Relaxed structures: amorphous SiO2/HfO2 with an oxide layer of 75% Ti and 25% Ra

Each slab has the added oxide between SiO2 below and HfO2 above. Learned potentials melted, quenched and relaxed it. DFT then relaxed only its middle, for up to 12 steps.

A slab (Hf24O110Ra2Si24Ti6), relaxed in r2SCAN:
166
Lattice="10.5 0 0 0 10.5 0 0 0 29" pbc="T T F"
O 4.413 2.258 5.227
O 3.94 5.146 5.277
O 2.058 3.404 5.416
O 4.41 7.723 5.532
O 5.436 10.142 5.619
O 2.868 0.084 5.688
O 1.858 6.798 5.687
O 9.622 7.086 5.736
Si 3.628 3.621 5.761
O 0.536 1.276 5.925
O 7.02 7.79 5.893
Si 4.308 0.776 5.976
Si 3.434 6.524 6.013
O 0.703 9.109 6.106
Si 5.616 8.594 6.183
Si 0.883 2.815 6.345
O 10.113 3.799 6.257
O 7.891 5.193 6.366
Si 0.564 7.515 6.363
Si 1.424 10.497 6.425
Si 8.194 6.815 6.487
Si 8.693 3.921 7.03
O 8.135 2.381 7.078
O 3.928 3.719 7.35
O 4.317 1.161 7.568
O 3.536 6.479 7.623
O 5.439 8.671 7.799
O 1.507 2.741 7.862
O 1.609 0.13 8.046
O 0.491 7.145 7.96
O 6.822 0.281 8.096
O 8.406 7.182 8.067
Si 4.563 2.6 8.305
Si 7.302 1.797 8.362
O 6.127 2.892 8.402
O 8.848 4.271 8.591
Si 1.221 1.483 8.849
Si 6.03 9.64 8.95
Si 9.74 7.282 9.006
Si 3.759 6.462 9.191
O 9.63 8.806 9.452
O 10.385 0.802 9.611
O 2.926 5.178 9.712
O 5.302 6.354 9.663
O 8.009 1.755 9.809
O 3.176 7.835 9.848
O 4.21 2.583 9.852
O 5.148 0.136 10.014
O 6.661 8.623 10.045
Si 9.47 4.616 10.058
O 1.976 1.821 10.213
O 9.757 6.213 10.157
O 0.525 4.204 10.32
Si 10.268 9.888 10.447
Si 6.243 7.179 10.698
Si 4.851 1.499 10.898
Si 1.858 4.978 10.889
O 1.167 9.172 10.929
O 8.484 3.904 11.135
O 7.516 6.37 11.134
Si 2.299 8.065 11.192
Si 7.792 2.425 11.274
O 6.173 2.247 11.53
O 1.815 6.502 11.599
O 9.308 9.925 11.739
Si 2.209 2.176 11.764
O 2.382 3.833 11.947
O 3.68 1.473 12.056
O 5.403 7.45 12.117
O 3.222 8.781 12.336
O 8.455 1.697 12.54
O 0.971 1.703 12.68
O 5.759 10.046 12.715
Ti 8.356 6.363 12.845
Si 4.758 8.784 12.855
O 9.956 5.866 13.03
Hf 7.807 9.953 13.022
O 7.813 8.061 13.473
O 7.156 5.375 13.828
Ti 10.028 1.529 13.9
O 4.491 5.414 14.166
Ti 5.789 6.495 14.313
Ra 1.67 5.097 14.393
O 4.748 8.321 14.418
O 8.593 0.347 14.587
O 9.903 3.055 14.79
O 2.704 2.363 14.997
O 0.466 0.556 15.217
Ra 5.288 3.061 15.205
Ti 2.095 1.031 15.866
O 9.657 8.472 15.931
O 6.861 9.655 16.119
O 10.167 5.538 16.242
O 6.116 6.847 16.155
O 3.546 10.33 16.335
Hf 5.135 8.809 16.414
O 7.409 4.445 16.532
O 3.192 4.912 16.519
Hf 9.243 3.793 16.553
Hf 8.673 10.172 16.664
Ti 10.146 7.207 17.036
O 8.563 1.75 17.193
O 1.864 1.54 17.681
O 1.498 6.964 17.748
O 4.266 7.434 17.71
O 4.864 2.18 17.841
Hf 6.701 5.753 17.884
O 8.456 6.889 17.94
Ti 3.085 5.685 18.013
Hf 3.681 0.608 18.338
O 5.226 9.76 18.326
O 10.021 3.542 18.401
O 10.316 8.879 18.363
O 4.922 5.038 18.614
O 8.086 9.976 18.622
O 7.173 3.984 19.068
O 2.244 4.396 19.053
Hf 8.401 2.225 19.194
Hf 1.284 2.751 19.327
Hf 1.351 8.102 19.44
O 2.876 9.508 19.4
Hf 5.266 3.203 19.461
Hf 4.627 8.237 19.498
Hf 8.52 8.248 19.458
O 6.565 7.265 19.687
O 3.19 1.836 19.926
O 10.144 1.569 19.982
O 6.592 1.677 19.97
O 3.081 6.946 19.97
O 10.151 7.081 20.053
O 1.37 2.921 21.584
O 4.872 2.918 21.582
O 8.372 2.918 21.582
O 1.37 8.171 21.592
O 4.87 8.169 21.587
O 8.375 8.168 21.59
O 1.373 0.393 21.781
O 4.873 0.393 21.779
O 8.377 0.392 21.782
O 1.373 5.645 21.784
O 4.872 5.644 21.783
O 8.374 5.643 21.782
Hf 3.123 1.508 22.067
Hf 6.625 1.506 22.066
Hf 10.124 1.508 22.069
Hf 3.122 6.759 22.075
Hf 6.624 6.757 22.073
Hf 10.123 6.759 22.076
Hf 1.372 4.171 23.17
Hf 4.872 4.169 23.168
Hf 8.373 4.169 23.168
Hf 1.373 9.424 23.174
Hf 4.874 9.422 23.171
Hf 8.375 9.421 23.173
O 3.125 2.877 23.538
O 6.623 2.877 23.536
O 10.12 2.876 23.541
O 3.128 8.128 23.547
O 6.62 8.129 23.541
O 3.122 0.07 23.594
O 6.625 0.07 23.593
O 10.125 0.068 23.597
O 3.122 5.317 23.598
O 6.623 5.317 23.596
O 10.123 5.316 23.598
O 10.121 8.126 23.55

A slab (Hf24O110Ra2Si24Ti6), relaxed in r2SCAN:
166
Lattice="10.5 0 0 0 10.5 0 0 0 29" pbc="T T F"
O 0.461 9.756 5.001
O 0.655 1.933 5.106
O 9.621 7.134 5.196
O 3.019 0.403 5.434
O 9.746 4.379 5.5
Si 1.363 0.512 5.61
Si 9.87 8.713 5.694
O 8.379 9.39 5.684
Si 10.28 2.947 6.091
Si 9.252 5.818 6.144
O 5.738 10.232 6.113
O 7.651 5.815 6.549
Si 4.124 10.233 6.491
O 8.962 2.128 6.629
O 4.944 6.432 6.627
O 3.642 8.702 6.552
Si 7.14 9.61 6.741
O 2.16 6.698 7.09
O 0.056 8.493 7.147
O 1.25 0.537 7.226
Si 6.43 6.566 7.342
Si 3.674 7.267 7.262
O 0.745 3.134 7.406
O 6.796 8.162 7.405
O 10.139 5.967 7.5
Si 0.728 7.141 7.743
O 7.773 0.113 7.855
O 4.055 0.388 7.984
Si 8.644 1.46 8.081
Si 0.999 1.764 8.263
O 10.048 1.384 8.925
O 7.647 2.446 8.924
O 6.143 5.999 8.863
O 3.961 7.389 8.857
O 2.332 1.923 9.201
Si 3.802 1.176 9.337
O 0.599 7.4 9.346
O 5.082 2.108 9.639
Si 4.989 6.598 9.871
O 9.201 9.374 10.126
O 1.372 9.675 10.096
Si 6.631 2.153 10.156
Si 0.152 8.623 10.324
O 3.775 0.082 10.528
O 7.152 0.689 10.736
O 4.701 5.282 10.811
O 5.328 7.781 10.956
O 6.642 3.403 11.209
Si 2.438 10.055 11.245
Si 8.22 10.049 11.253
Si 5.923 4.739 11.814
O 6.966 6.043 11.85
O 0.186 8.185 11.877
O 1.77 0.831 12.006
O 7.47 8.792 11.963
Si 6.454 7.569 12.107
O 2.754 8.886 12.327
O 9.109 0.27 12.403
O 1.906 3.69 12.563
O 4.436 1.837 12.88
Ti 2.601 2.059 12.968
O 8.997 2.775 13.231
O 5.42 4.535 13.331
O 1.314 6.245 13.273
Ti 1.351 8.087 13.283
Si 8.635 1.23 13.609
O 7.015 1.083 13.73
Si 1.584 4.755 13.745
O 5.98 7.589 13.73
Si 5.44 1.275 14.037
O 8.4 5.273 14.04
Si 9.178 3.91 14.376
O 0.732 9.392 14.418
O 4.847 10.31 14.459
O 2.054 1.581 14.626
O 0.27 4.221 14.592
Ti 4.51 8.529 14.697
O 2.819 4.659 14.794
O 2.81 7.838 14.819
O 9.455 0.893 14.993
Hf 7.404 6.497 15.148
Hf 4.718 4.213 15.229
O 5.299 2.288 15.297
Ti 0.893 0.421 15.394
O 8.557 8.085 15.525
O 8.568 3.298 15.751
O 5.85 5.659 16.06
O 4.602 8.472 16.416
O 0.535 7.25 16.479
O 8.617 6.029 16.826
Si 9.435 7.496 16.78
O 2.055 9.994 16.75
O 0.449 1.451 16.912
Ti 9.134 1.942 16.876
Hf 2.348 8.024 16.853
O 4.053 4.113 17.125
Ra 1.342 4.354 17.29
Ra 5.08 0.492 17.498
O 7.869 0.913 17.634
O 9.216 8.436 18.107
O 3.321 6.766 18.207
O 9.45 3.223 18.254
Hf 4.987 5.292 18.386
O 2.881 1.724 18.46
O 6.573 3.845 18.628
O 6.72 6.45 18.658
Hf 1.661 0.156 18.781
Hf 8.347 5.1 18.879
O 10.164 5.93 18.855
O 1.263 8.52 18.884
O 10.145 0.57 19.119
O 6.653 9.492 19.096
Ti 8.432 10.143 19.127
O 3.375 9.626 19.432
O 1.247 3.595 19.922
O 4.224 4.31 19.903
Hf 10.226 7.541 19.963
Hf 10.14 2.475 20.116
Hf 3.075 7.783 20.052
Hf 6.808 7.811 20.141
Hf 6.745 2.622 20.227
Hf 3.082 2.711 20.176
O 8.145 1.193 20.481
O 4.983 1.642 20.533
O 8.469 3.777 20.491
O 4.924 6.997 20.515
O 8.681 8.971 20.49
O 8.373 6.472 20.577
O 1.498 1.159 20.657
O 1.459 6.742 20.701
O 3.16 2.518 22.268
O 6.661 2.518 22.269
O 10.163 2.516 22.271
O 3.163 7.768 22.266
O 6.665 7.769 22.265
O 10.165 7.769 22.265
O 3.163 5.241 22.464
O 6.66 5.241 22.463
O 10.159 5.241 22.465
O 3.162 10.491 22.461
O 6.664 10.493 22.463
O 10.162 10.489 22.465
Hf 1.411 6.354 22.749
Hf 1.412 1.105 22.753
Hf 4.913 1.105 22.75
Hf 8.414 1.106 22.754
Hf 4.912 6.356 22.75
Hf 8.41 6.355 22.751
Hf 3.161 3.768 23.853
Hf 6.659 3.768 23.853
Hf 10.161 3.768 23.855
Hf 3.162 9.019 23.851
Hf 6.663 9.019 23.851
Hf 10.162 9.016 23.852
O 1.412 2.473 24.226
O 4.911 2.472 24.223
O 8.413 2.474 24.226
O 1.411 7.723 24.22
O 4.914 7.724 24.221
O 8.412 7.723 24.222
O 1.411 4.914 24.276
O 4.911 4.915 24.278
O 8.408 4.914 24.279
O 1.413 10.164 24.279
O 4.911 10.165 24.275
O 8.411 10.165 24.28

A slab (Hf24O110Ra2Si24Ti6), relaxed in r2SCAN:
166
Lattice="10.5 0 0 0 10.5 0 0 0 29" pbc="T T F"
O 3.448 8.718 5.056
O 0.634 7.739 5.211
O 6.03 9.548 5.186
O 8.596 8.468 5.544
O 4.009 0.845 5.652
O 7.993 0.663 5.817
Si 2.166 7.961 5.782
Si 4.506 9.771 5.767
O 9.42 3.087 5.936
O 9.349 5.873 6.027
O 2.666 6.396 6.008
Si 7.485 9.611 5.958
O 3.148 3.468 6.12
Si 9.773 7.464 6.1
O 10.472 0.589 6.202
Si 9.185 1.55 6.495
Si 3.411 1.947 6.715
Si 9.834 4.478 6.741
Si 2.521 4.906 6.716
O 0.948 4.583 6.89
O 1.863 9.152 6.896
Si 1.078 0.036 7.257
O 2.069 1.305 7.373
O 4.611 9.432 7.365
O 7.209 9.273 7.521
O 10.144 7.732 7.677
O 4.399 2.02 8.012
O 8.902 1.745 8.095
O 3.348 5.159 8.073
O 9.188 4.302 8.229
Si 5.838 8.989 8.319
O 0.243 10.16 8.597
O 5.655 7.423 8.708
Si 10.358 8.646 8.972
Si 9.178 2.984 9.14
Si 4.028 2.017 9.628
Si 2.88 4.939 9.61
O 6.082 9.798 9.707
O 0.987 7.84 9.803
O 0.08 2.892 9.949
O 9.025 8.78 9.854
O 3.236 3.404 9.955
O 1.346 5.269 10.042
O 3.079 0.777 10.121
Si 5.142 6.832 10.18
O 8.062 3.241 10.274
O 3.733 6.094 10.298
O 5.279 2.025 10.684
Si 0.721 6.565 10.791
O 6.182 5.825 10.912
O 9.582 6.541 11.056
O 4.944 8.075 11.195
Si 6.125 9.16 11.21
Si 8.99 8.082 11.316
Si 2.274 0.422 11.513
O 0.789 1.055 11.495
Si 0.484 2.637 11.504
O 7.458 8.381 11.743
O 2.131 9.365 11.804
Si 8.107 3.127 11.888
Si 5.873 1.43 12.089
O 7.45 1.696 12.2
O 1.718 3.412 12.202
O 1.421 6.908 12.216
O 5.719 10.342 12.19
O 10.059 8.728 12.331
O 9.654 2.994 12.434
Si 5.954 5.267 12.437
O 7.257 4.279 12.63
O 4.565 4.412 12.576
Si 1.136 8.448 12.725
O 3.048 1.142 12.754
Ti 3.356 3.091 13.047
O 5.178 2.009 13.437
O 5.935 6.306 13.663
O 10.062 0.386 14.066
O 1.363 8.734 14.267
O 4.521 9.227 14.281
Hf 4.061 0.542 14.676
Ti 9.776 2.131 14.75
O 3.209 2.998 14.801
Ti 5.592 7.854 14.782
O 8.267 2.85 15.061
O 0.581 3.372 15.163
O 7.229 8.556 15.161
Ti 0.454 10.009 15.338
O 2.258 0.508 15.581
Ra 5.92 3.729 15.607
O 5.032 1.173 16.241
O 4.941 7.473 16.322
O 9.885 8.871 16.271
O 10.441 1.2 16.363
Hf 1.814 2.341 16.361
Ti 7.961 8.766 16.809
Ra 9.692 4.882 17.107
O 8.45 7.258 17.704
O 3.273 2.789 17.753
O 6.513 9.296 17.901
O 8.537 2.6 18.01
O 0.792 2.839 18.079
O 8.822 10.029 18.148
O 0.81 6.718 18.153
O 3.896 9.911 18.227
Hf 4.671 1.298 18.316
O 5.798 3.231 18.283
O 3.626 6.194 18.264
O 0.953 10.015 18.306
O 6.077 6.236 18.359
Hf 4.801 7.991 18.398
Hf 9.946 1.244 18.562
Hf 10.245 8.346 18.554
Ti 4.851 4.812 18.905
O 8.465 4.792 19.535
Hf 7.456 2.979 19.637
Hf 2.047 2.982 19.73
Hf 2.104 6.366 19.685
Hf 2.374 9.921 19.744
Hf 7.452 9.915 19.744
O 6.056 1.084 19.847
Hf 7.521 6.507 19.759
O 3.31 1.287 19.851
O 3.335 8.106 19.851
O 3.431 4.515 20.014
O 8.702 8.218 20.002
O 8.569 1.185 20.091
O 0.768 1.31 20.193
O 0.913 4.693 20.179
O 0.888 8.233 20.229
O 6.052 8.22 20.153
O 6.067 4.728 20.298
O 1.971 2.963 21.85
O 1.974 6.451 21.845
O 7.223 6.455 21.848
O 7.224 9.949 21.85
O 1.973 9.954 21.849
O 7.221 2.953 21.851
O 4.696 2.952 22.043
O 9.944 2.957 22.041
O 4.698 6.452 22.041
O 9.947 6.455 22.038
O 4.697 9.951 22.041
O 9.949 9.957 22.043
Hf 0.561 1.208 22.333
Hf 5.812 1.202 22.334
Hf 0.564 4.706 22.331
Hf 5.813 4.704 22.333
Hf 0.564 8.203 22.328
Hf 5.816 8.201 22.334
Hf 3.227 2.954 23.432
Hf 8.478 2.954 23.434
Hf 3.228 6.451 23.429
Hf 8.481 6.452 23.431
Hf 3.229 9.951 23.431
Hf 8.479 9.952 23.432
O 1.935 1.209 23.803
O 7.184 1.203 23.804
O 1.936 4.709 23.806
O 7.187 4.706 23.804
O 1.937 8.203 23.8
O 7.188 8.204 23.807
O 4.375 1.2 23.856
O 9.625 1.205 23.859
O 4.378 4.702 23.857
O 9.628 4.704 23.857
O 4.377 8.201 23.857
O 9.629 8.202 23.853

A slab (Hf24O110Ra2Si24Ti6), relaxed in r2SCAN:
166
Lattice="10.5 0 0 0 10.5 0 0 0 29" pbc="T T F"
O 6.463 9.793 5.216
O 0.962 0.732 5.269
O 8.982 10.395 5.277
O 3.79 0.089 5.497
O 9.45 2.54 5.518
O 8.366 7.775 5.454
O 7.145 3.904 5.597
O 9.337 5.275 5.827
Si 7.912 9.303 5.795
Si 9.97 1.032 5.877
O 4.889 5.607 5.9
O 4.597 8.189 5.944
Si 2.286 0.317 6.133
O 4.737 3.018 6.14
Si 5.062 9.721 6.054
Si 8.681 3.822 6.165
Si 5.747 4.28 6.332
Si 9.066 6.73 6.509
Si 4.341 6.861 6.805
O 0.046 7.358 6.839
O 1.889 9.407 6.845
O 2.49 1.681 7.007
O 2.732 6.909 7.15
Si 3.699 2.698 7.33
Si 1.471 7.931 7.402
O 7.829 9.237 7.429
O 9.979 0.842 7.493
O 5.452 10.163 7.593
O 8.748 3.639 7.784
O 8.011 6.479 7.768
O 3.157 4.156 7.87
O 6.177 4.528 7.882
O 5.326 6.929 8.114
O 4.516 2.015 8.549
O 0.675 4.201 8.509
Si 6.609 5.971 8.489
Si 6.807 9.943 8.483
O 7.593 0.844 8.822
Si 9.223 0.816 8.911
O 1.1 8.166 9.002
Si 9.733 3.656 9.054
Si 2.181 4.105 9.176
O 9.557 9.873 9.523
O 9.742 2.151 9.689
O 6.259 9.368 9.909
O 2.579 2.728 10.016
O 7.013 6.049 10.045
Si 10.399 8.587 10.027
Si 4.085 2.033 10.085
O 9.252 4.686 10.172
O 2.509 5.326 10.194
O 9.388 7.343 10.294
O 4.146 0.486 10.634
Si 8.523 6.029 10.694
O 5.19 2.88 10.931
Si 5.366 9.999 11.136
O 0.46 9.174 11.417
Si 2.938 5.529 11.742
O 4.382 6.253 11.961
O 4.695 8.837 12.035
O 6.336 0.398 12.095
O 8.367 5.834 12.281
Ti 6.097 2.199 12.392
O 1.814 6.476 12.44
O 2.987 4.085 12.47
O 7.611 2.762 13.044
Si 4.732 7.496 12.955
Si 0.165 9.487 12.969
O 10.444 0.548 13.408
O 4.693 2.261 13.632
O 9.97 3.674 13.636
O 9.51 8.57 13.603
O 1.587 8.939 13.596
Ti 8.327 4.684 13.677
Si 3.392 3.239 13.776
Si 1.941 7.338 13.814
O 6.057 7.456 13.852
O 2.171 2.239 14.129
O 3.542 7.516 14.108
Ti 0.326 2.248 14.191
O 6.455 4.624 14.17
O 3.71 4.206 15.027
O 8.763 5.772 15.036
O 1.021 6.765 14.976
Ra 8.034 0.587 15.347
Hf 9.669 7.595 15.361
Ra 2.914 10.361 15.436
Ti 5.469 4.265 15.55
Ti 6.28 7.685 15.684
O 7.852 8.475 15.72
O 0.002 2.107 15.938
O 5.299 9.123 16.142
O 0.132 9.229 16.13
O 6.155 2.718 16.31
O 5.713 5.907 16.4
O 9.438 7.298 17.71
O 1.515 0.536 17.797
O 1.588 4.088 17.805
O 6.726 0.464 17.88
O 4.191 0.567 17.874
O 9.453 0.577 17.927
O 9.53 4.061 17.911
O 6.649 7.586 17.907
Hf 0.314 2.31 18.025
O 4.608 4.143 18.008
O 1.429 7.492 17.966
Hf 5.498 2.16 18.117
O 4.216 7.504 18.054
Hf 0.309 9.331 18.086
Hf 0.399 5.734 18.267
Ti 5.401 6.011 18.304
Hf 5.52 9.302 18.255
O 7.059 2.46 19.344
O 7.009 5.591 19.264
Hf 8.174 7.517 19.311
Hf 8.146 0.526 19.401
Hf 2.84 0.57 19.432
Hf 2.98 4.033 19.373
Hf 8.319 4.03 19.474
Hf 2.811 7.558 19.478
O 1.771 2.326 19.561
O 1.762 9.334 19.648
O 1.777 5.726 19.745
O 7.04 9.263 19.674
O 9.517 9.197 19.764
O 4.285 2.285 19.863
O 9.574 2.29 19.858
O 4.301 5.802 19.897
O 9.56 5.818 19.88
O 4.274 9.338 19.888
O 3.147 0.539 21.546
O 8.4 0.545 21.532
O 8.4 4.041 21.532
O 3.15 7.527 21.545
O 8.402 7.539 21.529
O 3.148 4.029 21.553
O 0.425 0.541 21.741
O 5.671 0.541 21.729
O 0.426 4.039 21.744
O 5.673 4.039 21.735
O 0.428 7.542 21.736
O 5.674 7.537 21.726
Hf 4.553 2.289 22.031
Hf 9.809 2.291 22.024
Hf 4.555 5.787 22.03
Hf 9.811 5.791 22.02
Hf 4.557 9.287 22.023
Hf 9.812 9.291 22.021
Hf 1.893 0.537 23.132
Hf 7.141 0.542 23.114
Hf 1.891 4.036 23.137
Hf 7.144 4.042 23.117
Hf 1.892 7.536 23.13
Hf 7.144 7.541 23.112
O 3.184 2.282 23.51
O 8.431 2.295 23.489
O 3.183 5.786 23.505
O 8.432 5.795 23.484
O 3.184 9.283 23.494
O 5.993 9.291 23.544
O 8.431 9.292 23.482
O 0.741 2.288 23.561
O 5.992 2.291 23.551
O 0.74 5.792 23.557
O 5.993 5.794 23.551
O 0.741 9.289 23.558

A slab (Hf24O110Ra2Si24Ti6), relaxed in r2SCAN:
166
Lattice="10.5 0 0 0 10.5 0 0 0 29" pbc="T T F"
O 3.967 4.629 5.023
O 3.258 1.998 5.258
O 1.226 3.705 5.314
O 4.621 7.228 5.356
Si 2.859 3.557 5.618
O 6.643 5.344 5.686
Si 5.016 5.669 5.77
O 6.356 9.007 6.02
O 9.648 1.973 6.086
O 9.304 4.615 6.066
O 8.404 7.239 6.124
O 3.869 9.921 6.074
O 8.76 9.915 6.247
Si 10.417 3.417 6.296
Si 4.815 8.59 6.29
Si 3.644 0.997 6.505
Si 8.084 5.656 6.45
Si 7.81 8.662 6.652
Si 8.967 0.831 7.035
O 5.014 1.647 7.093
O 2.965 3.715 7.229
O 4.716 5.544 7.347
O 2.458 1.23 7.647
O 7.546 1.38 7.593
O 0.539 3.223 7.815
O 4.599 8.04 7.819
O 2.336 6.853 8.003
O 8.011 5.58 8.079
Si 6.07 1.26 8.24
Si 2.073 2.758 8.181
Si 3.93 6.607 8.245
O 9.85 0.458 8.329
O 7.625 8.585 8.285
O 5.637 10.237 8.609
O 10.43 6.488 8.803
O 0.984 8.976 8.895
Si 1.23 7.392 9.058
Si 9.087 5.779 9.324
Si 6.546 9.142 9.405
Si 0.167 10.25 9.511
O 5.971 2.021 9.591
O 2.409 3.212 9.667
O 4.014 6.073 9.766
O 0.986 0.96 10.243
O 5.75 7.956 10.193
O 6.931 4.221 10.293
O 9.773 4.601 10.262
O 8.172 6.506 10.487
O 1.754 7.152 10.58
O 9.78 9.642 10.731
O 7.184 9.998 10.651
Si 6.093 2.957 10.853
Si 3.031 3.435 11.139
O 4.597 3.425 11.123
Si 3.064 6.35 11.062
Si 7.412 5.336 11.337
O 2.645 4.921 11.686
Si 5.556 7.417 11.729
Si 0.935 1.628 11.75
Si 9.888 4.369 11.892
O 2.41 2.229 12.018
O 10.376 2.836 11.982
O 3.964 7.293 12.047
O 6.076 5.89 12.061
O 6.745 2.358 12.173
Si 6.968 9.839 12.25
Si 9.912 9.76 12.342
O 8.364 4.647 12.439
O 6.569 8.312 12.586
O 0.457 0.43 12.732
O 5.762 0.132 12.922
O 0.205 5.371 12.885
O 10.35 8.345 12.908
O 8.423 10.143 12.993
O 4.846 3.258 13.749
Ti 5.921 1.729 13.792
Ti 10.382 6.886 13.949
Ti 5.586 4.986 14.416
O 5.918 6.696 14.58
O 1.979 2.8 14.703
O 7.438 1.686 14.885
O 8.883 6.696 14.854
O 4.646 1.191 15.22
Ti 3.566 2.821 15.241
O 1.246 7.089 15.166
Ti 8.422 0.061 15.432
O 6.884 4.283 15.391
O 4.022 4.865 15.47
O 10.105 10.027 15.589
O 7.258 9.229 15.758
Hf 7.229 7.238 16.033
O 3.743 8.962 15.964
Ra 0.49 4.34 16.221
Ti 2.336 8.026 16.378
Hf 7.286 2.766 16.767
O 8.712 1.07 17.002
O 3.425 2.964 17.121
Hf 4.779 10.449 17.053
O 5.688 6.523 17.326
O 0.981 1.986 17.4
Hf 0.058 0.221 17.511
O 6.168 1.28 17.483
Hf 4.08 4.916 17.48
O 2.735 6.727 17.643
O 8.461 7.05 17.579
O 1.55 9.181 17.579
O 8.827 3.667 17.716
O 5.833 3.854 17.796
O 5.659 9.074 18.204
O 3.478 0.428 18.511
O 2.266 4.474 18.631
O 9.489 9.426 18.639
Hf 2.233 2.356 18.951
O 0.007 5.784 19.209
Hf 5.761 7.306 19.192
Hf 9.284 7.568 19.241
O 1.059 0.533 19.464
O 4.453 5.617 19.469
Hf 2.296 9.567 19.511
Ra 7.385 0.248 19.616
Hf 9.228 4.194 19.575
Hf 2.134 6.228 19.586
O 7.369 5.478 19.654
Hf 5.886 4.077 19.762
O 4.106 2.926 20.04
O 0.424 3.11 20.015
O 0.908 7.999 19.973
O 3.805 8.057 19.993
O 7.561 2.92 20.081
O 7.494 8.083 20.074
O 2.294 1.414 21.693
O 5.791 1.416 21.691
O 9.289 1.413 21.688
O 2.293 6.664 21.691
O 5.787 6.664 21.693
O 9.292 6.663 21.688
O 2.295 3.941 21.884
O 5.788 3.942 21.885
O 9.293 3.939 21.883
O 2.294 9.19 21.884
O 5.79 9.192 21.883
O 9.291 9.191 21.883
Hf 0.544 2.825 22.171
Hf 4.041 2.824 22.175
Hf 7.54 2.825 22.173
Hf 0.542 8.076 22.17
Hf 4.042 8.074 22.174
Hf 7.541 8.076 22.172
Hf 2.294 0.16 23.275
Hf 5.792 0.161 23.275
Hf 9.293 0.163 23.273
Hf 2.293 5.41 23.275
Hf 5.791 5.41 23.277
Hf 9.293 5.411 23.272
O 0.538 1.456 23.645
O 7.544 1.455 23.648
O 0.539 6.705 23.641
O 4.042 6.703 23.649
O 7.543 6.702 23.642
O 4.045 1.454 23.651
O 0.545 4.263 23.698
O 4.04 4.26 23.706
O 7.541 4.261 23.699
O 0.544 9.515 23.696
O 4.043 9.512 23.702
O 7.541 9.513 23.698
